Relaxed structures from a DFT study of N on Si's site in TiSi2 (Fddd)

They can include metastable forms and reference structures, such as a clean host or a free molecule. Learned potentials proposed many of the starting structures, and made any amorphous part.

A periodic cell (NSi63Ti32), relaxed in PBEsol:
96
Lattice="0 8.1786 -8.4996 0 -8.1786 -8.4996 -9.5209 8.1786 0" pbc="T T T"
Si -1.189 -0.677 -14.876
Ti -1.189 2.166 -14.876
Si -3.659 3.329 -14.918
Si -5.962 4.793 -14.877
Ti -8.332 6.135 -14.869
Si -8.336 8.879 -14.869
Ti -2.234 4.158 -13.024
Si -2.375 -1.333 -12.753
Ti -4.756 0.007 -12.756
Si -2.363 1.364 -12.775
Si -4.764 2.748 -12.752
Si -4.751 5.434 -12.77
Ti -7.144 4.095 -12.73
Si -9.519 5.42 -12.739
Si -7.141 6.835 -12.742
Ti -9.515 8.17 -12.743
Si -7.133 9.509 -12.743
Si -9.468 10.917 -12.733
Si -1.203 3.385 -10.672
Si -3.53 4.781 -10.69
Si -1.176 -4.795 -10.581
Ti -1.191 -2.039 -10.622
Si -3.57 -0.711 -10.629
Si -5.95 0.702 -10.626
Si -1.197 0.714 -10.631
Ti -8.334 2.034 -10.613
Ti -3.566 2.034 -10.64
Si -5.95 3.381 -10.626
Si -8.369 4.781 -10.563
Ti -5.95 6.106 -10.626
Ti -1.188 6.14 -10.63
Si -8.328 7.453 -10.62
Si -3.572 7.453 -10.632
Si -5.95 8.867 -10.626
Ti -8.332 10.216 -10.616
Si -8.323 12.967 -10.61
Si -2.437 -2.739 -8.55
Si -0.015 -6.814 -8.477
Si -2.432 -5.439 -8.52
Si -4.771 -1.324 -8.487
Si -0.009 -1.305 -8.49
Ti -7.143 0.007 -8.497
Ti -2.381 -0.005 -8.499
Si -4.757 1.341 -8.511
Si -0.003 1.329 -8.5
Si -7.136 2.747 -8.501
Si -2.381 2.754 -8.513
Ti -4.755 4.095 -8.522
Ti -0.008 4.088 -8.506
Si -7.149 5.433 -8.483
Si -2.381 5.42 -8.514
Si -4.759 6.835 -8.51
Si -0.004 6.846 -8.499
Ti -7.143 8.177 -8.499
Ti -2.384 8.171 -8.51
Si -4.766 9.509 -8.509
Si -7.146 10.933 -8.495
Si -7.149 13.611 -8.497
Ti -0.146 -4.021 -8.228
N -1.192 -3.66 -6.375
Ti -3.528 -2.094 -6.386
Si -5.957 -0.709 -6.371
Si -1.189 -0.696 -6.377
Si -3.572 0.704 -6.38
Ti -5.945 2.035 -6.38
Ti -1.189 2.044 -6.377
Si -3.567 3.378 -6.385
Si -5.938 4.794 -6.376
Si -1.189 4.804 -6.377
Ti -8.37 6.084 -6.368
Ti -3.568 6.134 -6.384
Si -5.943 7.469 -6.382
Si -8.328 8.883 -6.373
Si -3.564 8.879 -6.384
Ti -5.955 10.213 -6.373
Si -8.332 11.557 -6.368
Si -8.242 3.33 -6.335
Si -2.37 -1.304 -4.262
Ti -4.756 -0.001 -4.254
Si -2.375 1.33 -4.253
Si -4.754 2.754 -4.258
Si -4.751 5.432 -4.256
Si -7.129 6.855 -4.266
Ti -9.518 8.172 -4.254
Ti -7.122 4.099 -4.236
Ti -2.371 4.087 -4.247
Si -9.464 5.438 -4.204
Si -7.142 9.52 -4.242
Si -9.518 10.932 -4.241
Si -1.181 0.713 -2.122
Ti -3.568 2.037 -2.137
Si -5.95 3.368 -2.127
Si -3.577 4.788 -2.143
Ti -5.95 6.133 -2.127
Si -8.329 7.467 -2.124
Ti -4.778 4.099 -0.017
